Relaxed structures: P63/mmc Mg(0001) on P6/mmm NbAu2(11-20)

5 cells of Mg(0001) on 2 of NbAu2(11-20), with [1-100] along [0001]; the film is strained by +2.5% and +0.5% in the plane and −0.7% along its normal. The learned potential PET-MAD placed the film on the substrate, for up to three pairs of terminations. DFT then relaxed up to 6 Å on each side of the interface, with the rest of the substrate held and the rest of the film rigid, and the same atoms of each slab alone.

The interface (Au20Mg25Nb10), relaxed in r2SCAN+rVV10:
55
Lattice="-5.467 0 0 -2.7335 -8.0547 0 0 0 35.84" pbc="T T F"
Au -6.829 -5.466 6.896
Au -4.096 -5.466 6.896
Au -4.101 -2.587 6.899
Au -1.368 -2.587 6.899
Nb -8.199 -8.051 7.228
Nb -5.465 -8.051 7.228
Nb -5.47 -4.026 9.26
Nb -2.737 -4.026 9.26
Au -6.834 -6.696 9.368
Au -4.1 -6.696 9.368
Au -4.102 -1.357 9.369
Au -1.369 -1.357 9.369
Au -6.834 -5.37 11.667
Au -4.1 -5.37 11.667
Au -4.1 -2.685 11.667
Au -1.367 -2.685 11.667
Nb -2.733 0 11.667
Nb 0 0 11.667
Au -6.856 -6.721 13.968
Au -4.125 -6.676 13.998
Nb -5.415 -4.037 14.026
Nb -2.694 -4.031 14.014
Au -4.098 -1.403 14.007
Au -1.364 -1.351 13.969
Nb -2.788 -8.029 16.136
Nb -2.801 -0.065 16.149
Au -6.701 -5.413 16.36
Au -1.238 -2.62 16.39
Au -3.98 -5.499 16.498
Au -3.994 -2.655 16.479
Mg -5.186 -4.176 18.489
Mg -2.227 -6.05 18.689
Mg -2.349 -2.513 18.729
Mg -4.912 -1.082 18.718
Mg -4.825 -7.34 18.796
Mg -3.128 -4.265 21.204
Mg -5.837 -2.633 21.247
Mg -3.085 -7.483 21.319
Mg -5.843 -5.823 21.263
Mg -3.096 -0.989 21.303
Mg -4.945 -7.469 23.843
Mg -2.211 -5.858 23.843
Mg -4.945 -4.247 23.843
Mg -2.211 -2.636 23.843
Mg -4.945 -1.025 23.843
Mg -3.094 -7.469 26.421
Mg -5.827 -5.858 26.421
Mg -3.094 -4.247 26.421
Mg -5.827 -2.636 26.421
Mg -3.094 -1.025 26.421
Mg -4.943 -7.47 29.018
Mg -2.21 -5.859 29.018
Mg -4.943 -4.248 29.018
Mg -2.21 -2.637 29.018
Mg -4.943 -1.026 29.018

The strained slab of P63/mmc Mg(0001) alone (Mg25), relaxed in r2SCAN+rVV10:
25
Lattice="-5.467 0 0 -2.7335 -8.0547 0 0 0 24" pbc="T T F"
Mg -4.882 -7.552 6.771
Mg -2.148 -5.942 6.77
Mg -4.882 -4.331 6.77
Mg -2.148 -2.72 6.771
Mg -4.882 -1.109 6.77
Mg -3.033 -7.548 9.422
Mg -5.766 -5.937 9.422
Mg -3.033 -4.326 9.422
Mg -5.766 -2.715 9.422
Mg -3.033 -1.104 9.422
Mg -4.887 -7.55 11.998
Mg -2.153 -5.939 11.998
Mg -4.887 -4.329 11.998
Mg -2.153 -2.717 11.998
Mg -4.887 -1.107 11.998
Mg -3.035 -7.551 14.576
Mg -5.769 -5.94 14.576
Mg -3.035 -4.329 14.576
Mg -5.769 -2.718 14.576
Mg -3.035 -1.107 14.576
Mg -4.885 -7.552 17.173
Mg -2.151 -5.941 17.173
Mg -4.885 -4.33 17.173
Mg -2.151 -2.719 17.173
Mg -4.885 -1.108 17.173
